Relaxed structures: Fd-3m ZnAl2O4(100) on F-43m InP(100)

1 cell of ZnAl2O4(100) on 2 of InP(100), with [01-1] along [001]; the film is strained by +3.3% and +3.3% in the plane and −3.2% along its normal. The learned potential PET-MAD placed the film on the substrate, for up to three pairs of terminations. DFT then relaxed up to 6 Å on each side of the interface, with the rest of the substrate held and the rest of the film rigid, and the same atoms of each slab alone.

The interface (18 Al, 16 In, 36 O, 16 P and 9 Zn atoms), relaxed in r2SCAN+rVV10:
95
Lattice="4.162 4.162 0 -4.162 4.162 0 0 0 56" pbc="T T F"
P 0.004 6.188 6.915
In -1.606 6.25 8.738
In 1.603 6.253 8.748
P -2.086 4.17 10.149
P 2.081 4.167 10.146
In -0.003 0.025 11.645
In -0.002 4.137 11.64
P 0 2.081 13.109
P 0 6.243 13.109
In -2.081 2.081 14.58
In 2.081 2.081 14.58
P -2.081 4.162 16.052
P 2.081 4.162 16.052
In 0 0 17.523
In 0 4.162 17.523
P 0 2.081 18.995
P 0 6.243 18.995
In -2.081 2.081 20.466
In 2.081 2.081 20.466
P -2.081 4.162 21.938
P 2.081 4.162 21.938
In 0 0 23.409
In 0 4.162 23.409
P 0 2.081 24.881
P 0 6.243 24.881
In 2.088 6.191 26.319
In 2.077 2.148 26.379
P -2.109 4.13 27.718
P 1.999 4.221 27.926
In -4.133 4.182 29.237
In -0.205 3.925 29.351
P 0.541 2.012 30.643
O 0.085 6.772 30.699
O -1.331 4.317 31.169
Al -1.386 6.026 31.301
Zn -2.688 3.232 32.031
O -1.645 6.546 33.005
Al 0.376 2.261 33.083
O -1.555 2.032 33.21
O 0.732 4.08 33.164
O -3.878 4.409 33.215
Al 2.517 4.257 33.337
Zn -0.473 5.28 34.085
O 0.326 2.075 34.992
Al -1.614 2.232 35.106
Al -3.662 4.311 35.092
O 2.72 4.441 35.128
O -1.729 4.175 35.155
O 0.618 6.524 35.179
Zn 1.488 3.235 36.083
O -1.74 2.364 36.974
O -3.53 4.184 36.974
Al -1.595 4.314 37.049
Al 0.486 6.395 37.049
O 0.342 4.446 37.125
O -1.449 6.265 37.124
Zn -0.555 1.192 38.024
O -1.465 4.459 38.924
O 0.354 6.249 38.924
Al 0.486 4.314 39
Al -1.596 6.394 39
O 0.615 2.378 39.075
O 2.436 4.168 39.075
Zn -2.637 3.273 39.975
Al 0.486 2.233 40.95
O 0.632 4.184 40.874
Al 2.567 4.314 40.95
O -1.74 6.526 40.875
O -1.449 2.103 41.025
O -3.821 4.446 41.026
Zn -0.555 5.354 41.925
O 0.354 2.087 42.825
O 2.697 4.459 42.825
Al -1.596 2.232 42.901
Al -3.676 4.314 42.901
O -1.726 4.168 42.975
O 0.615 6.54 42.976
Zn 1.533 3.267 43.837
O -1.732 2.364 44.785
O -3.544 4.183 44.79
Al -1.593 4.298 44.86
O 0.357 4.454 44.864
O -1.471 6.232 44.873
Al 0.486 6.411 44.863
Zn -0.641 1.123 45.829
Al 0.544 4.327 46.688
O -1.389 4.468 46.73
Al -1.599 6.385 46.712
O 2.368 4.049 46.808
O 0.325 6.247 46.765
O 0.595 2.398 47.015
Zn -2.581 3.291 48.097
Al -0.073 1.59 48.532
O -1.647 1.931 48.872
O -3.029 4.772 49.089

The strained slab of Fd-3m ZnAl2O4(100) alone (18 Al, 36 O and 9 Zn atoms), relaxed in r2SCAN+rVV10:
63
Lattice="4.162 4.162 0 -4.162 4.162 0 0 0 32" pbc="T T F"
O -0.008 7.099 6.902
O -1.299 4.285 7.094
Al -0.98 5.867 7.415
Zn -2.653 3.334 7.87
O -1.754 6.501 8.967
O 0.335 0.362 9.243
O -1.449 2.081 9.201
O 0.761 4.11 9.159
Al 0.475 2.291 9.283
Al 2.585 4.308 9.251
Zn -0.481 5.266 10.123
O 0.341 2.107 11.105
Al -1.615 2.237 11.101
Al -3.659 4.321 11.106
O 2.733 4.446 11.09
O -1.726 4.179 11.182
O 0.618 6.531 11.176
Zn 1.535 3.285 12.123
O -1.74 2.366 12.99
O -3.53 4.187 12.989
Al -1.595 4.316 13.065
O 0.342 4.449 13.141
O -1.449 6.268 13.14
Al 0.486 6.398 13.065
Zn -0.555 1.195 14.04
O -1.465 4.462 14.94
O 0.354 6.252 14.94
Al 0.486 4.316 15.015
Al -1.596 6.397 15.015
O 0.616 2.381 15.091
O 2.436 4.171 15.09
Zn -2.637 3.276 15.99
O 0.632 4.187 16.89
O -1.74 6.528 16.89
O -1.449 2.106 17.041
Al 0.486 2.236 16.965
Al 2.567 4.316 16.965
O -3.82 4.449 17.041
Zn -0.555 5.357 17.94
O 0.354 2.09 18.84
O 2.697 4.462 18.841
Al -1.596 2.235 18.916
Al -3.676 4.316 18.916
O -1.726 4.171 18.991
O 0.616 6.543 18.991
Zn 1.533 3.27 19.853
O -1.732 2.367 20.801
O -3.544 4.186 20.806
Al -1.593 4.301 20.875
O 0.357 4.457 20.88
O -1.47 6.235 20.889
Al 0.487 6.414 20.879
Zn -0.641 1.126 21.844
Al 0.544 4.33 22.704
O -1.389 4.47 22.746
Al -1.599 6.388 22.728
O 2.368 4.052 22.824
O 0.326 6.25 22.78
O 0.595 2.401 23.031
Zn -2.58 3.294 24.113
Al -0.073 1.593 24.548
O -1.647 1.934 24.887
O -3.029 4.775 25.105

The interface (18 Al, 16 In, 36 O, 16 P and 9 Zn atoms), relaxed in r2SCAN+rVV10:
95
Lattice="4.162 4.162 0 -4.162 4.162 0 0 0 53.76" pbc="T T F"
In -0.001 0.005 6.765
P 0.001 2.387 6.972
P 0.001 5.946 6.97
In -2.08 6.242 8.525
In 2.078 6.242 8.526
P -2.088 4.161 10.013
P 2.088 4.16 10.014
In 0 0 11.477
In 0 4.162 11.477
P 0 2.081 12.948
P 0 6.243 12.948
In -2.081 2.081 14.42
In 2.081 2.081 14.42
P -2.081 4.162 15.891
P 2.081 4.162 15.891
In 0 0 17.363
In 0 4.162 17.363
P 0 2.081 18.834
P 0 6.243 18.834
In -2.081 2.081 20.306
In 2.081 2.081 20.306
P -2.081 4.162 21.777
P 2.081 4.162 21.777
In 0 0 23.249
In 0 4.162 23.249
P -0.034 2.095 24.706
P 0.003 6.226 24.728
In 2.046 2.151 26.145
In -2.085 2.139 26.226
P 2.452 4.217 27.648
P -2.295 4.185 27.749
In 0.091 4.249 28.395
O -0.216 6.198 29.138
O 0.452 2.288 29.211
Al 2.233 2.306 29.225
Zn -3.155 3.324 29.886
Al 0.115 2.39 30.991
O 2.155 2.587 31.02
O 0.371 4.269 31.002
O -0.03 0.404 31.108
O -1.836 2.235 31.064
Al 2.187 4.472 31.221
Zn -0.787 5.492 31.963
O 0.014 2.253 32.888
Al 0.185 0.326 32.982
Al -1.915 2.435 32.985
O -2.034 4.363 33.042
O 2.388 4.649 33.006
O 0.316 6.713 33.064
Zn 1.18 3.421 33.971
O -2.048 2.55 34.859
O -3.838 4.371 34.859
Al -1.903 4.5 34.934
Al 0.178 6.582 34.934
O 0.034 4.633 35.01
O -1.756 6.452 35.01
Zn -0.862 1.379 35.909
O -1.772 4.646 36.809
O 0.047 6.436 36.809
Al 2.259 2.419 36.885
Al 0.179 4.5 36.885
O 0.308 2.565 36.96
O 2.129 4.355 36.96
Zn -2.945 3.46 37.86
Al 0.178 2.42 38.835
O 2.114 2.55 38.76
O 0.324 4.371 38.76
Al 2.259 4.5 38.835
O 0.034 0.471 38.911
O -1.756 2.29 38.91
Zn -0.862 5.541 39.81
O 0.047 2.274 40.71
O 2.39 4.646 40.71
Al 0.179 0.338 40.786
Al -1.903 2.419 40.786
O -2.033 4.355 40.861
O 0.308 6.727 40.861
Zn 1.162 3.516 41.757
O -2.05 2.555 42.674
O -3.859 4.353 42.66
Al -1.897 4.499 42.733
O -1.747 6.468 42.689
Al 0.191 6.577 42.734
O 0.018 4.668 42.868
Zn -0.978 1.278 43.71
Al 2.192 2.504 44.463
O -1.852 4.742 44.582
O 0.333 2.435 44.689
O 2.002 4.293 44.737
O -0.025 6.533 44.701
Al 0.128 4.558 44.873
Zn -3.312 3.878 45.642
Al 0.004 2.385 46.457
O -0.224 4.052 46.582
O 0.288 0.832 47.005

The strained slab of Fd-3m ZnAl2O4(100) alone (18 Al, 36 O and 9 Zn atoms), relaxed in r2SCAN+rVV10:
63
Lattice="4.162 4.162 0 -4.162 4.162 0 0 0 32" pbc="T T F"
O -0.33 6.676 6.865
O 0.597 2.063 7.279
Al -1.896 6.421 7.385
Zn 0.785 7.225 8.228
Al 0.112 2.375 8.993
O 0.385 4.25 9.131
O -1.86 2.217 9.172
O 2.23 2.57 9.167
O -0.066 0.386 9.276
Al 2.172 4.432 9.398
Zn -0.77 5.43 10.15
O 0.006 2.256 10.99
Al 0.176 0.342 11.127
Al -1.903 2.429 11.129
O -2.043 4.352 11.188
O 2.373 4.653 11.171
O 0.32 6.708 11.203
Zn 1.16 3.403 12.105
O -2.052 2.549 13.002
O -3.842 4.369 13.001
Al -1.907 4.499 13.077
Al 0.174 6.58 13.076
O 0.03 4.631 13.152
O -1.76 6.451 13.152
Zn -0.866 1.377 14.052
Al 2.255 2.417 15.027
Al 0.175 4.499 15.027
O -1.776 4.644 14.952
O 0.043 6.435 14.952
O 0.304 2.564 15.102
O 2.125 4.353 15.102
Zn -2.949 3.458 16.002
O 2.11 2.549 16.902
O 0.32 4.369 16.902
Al 0.174 2.418 16.977
Al 2.255 4.499 16.977
O 0.03 0.469 17.053
O -1.76 2.288 17.053
Zn -0.866 5.539 17.952
Al 0.175 0.337 18.928
O 0.043 2.273 18.852
Al -1.907 2.417 18.928
O 2.386 4.644 18.852
O -2.037 4.353 19.003
O 0.304 6.726 19.003
Zn 1.158 3.514 19.899
O -2.054 2.553 20.817
O -3.863 4.351 20.802
O -1.751 6.467 20.831
Al -1.901 4.497 20.876
Al 0.187 6.575 20.876
O 0.014 4.667 21.011
Zn -0.981 1.276 21.852
Al 2.188 2.502 22.605
O -1.856 4.741 22.724
O 0.329 2.433 22.831
O -0.029 6.531 22.843
O 1.998 4.291 22.879
Al 0.124 4.557 23.015
Zn -3.316 3.876 23.784
Al 0 2.384 24.599
O -0.228 4.05 24.724
O 0.284 0.83 25.148

The interface (18 Al, 16 In, 36 O, 16 P and 9 Zn atoms), relaxed in r2SCAN+rVV10:
95
Lattice="4.162 4.162 0 -4.162 4.162 0 0 0 56" pbc="T T F"
P 0.004 6.188 6.825
In -1.606 6.25 8.648
In 1.603 6.253 8.658
P -2.086 4.17 10.059
P 2.081 4.167 10.056
In -0.003 0.025 11.555
In -0.002 4.137 11.55
P 0 2.081 13.019
P 0 6.243 13.019
In -2.081 2.081 14.491
In 2.081 2.081 14.491
P -2.081 4.162 15.962
P 2.081 4.162 15.962
In 0 0 17.433
In 0 4.162 17.433
P 0 2.081 18.905
P 0 6.243 18.905
In -2.081 2.081 20.377
In 2.081 2.081 20.377
P -2.081 4.162 21.848
P 2.081 4.162 21.848
In 0 0 23.32
In 0 4.162 23.32
P 0 2.081 24.791
P 0 6.243 24.791
In 2.089 6.179 26.215
In 2.076 2.146 26.307
P -2.083 4.1 27.64
P 1.942 4.24 27.831
In 0 0.099 29.055
In -0.262 3.955 29.365
P 0.705 2.038 30.449
O -0.264 7.419 30.867
O -1.07 4.495 31.258
Al -1.362 6.212 31.391
Zn -0.12 0.793 32.181
Al -0.993 4.055 33.079
O -1.252 2.121 33.245
O 0.84 4.38 33.187
O -0.95 6.159 33.154
O -3.017 3.933 33.285
Al 0.97 6.18 33.383
Zn 1.998 3.197 34.193
O -1.184 3.981 35.036
O 0.897 1.931 35.22
Al -1.042 2.061 35.158
Al -3.104 4.16 35.156
O 3.26 4.293 35.235
O 1.169 6.375 35.179
Zn -0.041 5.15 36.136
O -0.907 1.925 37.032
O -3.249 4.297 37.032
Al 1.043 2.07 37.107
Al 3.124 4.151 37.107
O 1.175 4.007 37.183
O -1.168 6.379 37.182
Zn -2.079 3.111 38.082
O 1.188 2.201 38.982
O 2.978 4.02 38.982
Al 1.043 4.152 39.058
O -0.892 4.281 39.133
O 0.897 6.102 39.133
Al -1.039 6.232 39.058
Zn 0.002 1.028 40.033
O 0.913 4.297 40.933
O -0.907 6.087 40.933
Al -1.038 4.151 41.008
Al 1.043 6.232 41.008
O -1.168 2.217 41.083
O -2.987 4.007 41.084
Zn 2.083 3.111 41.983
O -1.184 4.02 42.883
O 1.188 6.363 42.883
O 0.897 1.94 43.034
Al -1.039 2.07 42.959
Al -3.119 4.152 42.959
O 3.27 4.281 43.034
Zn 0.058 5.135 43.93
O -0.903 1.924 44.847
O -3.267 4.276 44.833
Al 1.041 2.076 44.906
Al 3.119 4.164 44.907
O -1.151 6.389 44.862
O 1.21 3.991 45.041
Zn -2.18 2.996 45.883
Al -0.954 6.165 46.636
O 1.285 2.121 46.755
O 3.075 3.948 46.874
O -1.023 4.306 46.862
O 0.835 5.975 46.91
Al 1.1 4.101 47.046
Zn 0.42 0.661 47.815
Al -1.073 3.977 48.63
O 0.594 3.749 48.755
O -2.626 4.261 49.178
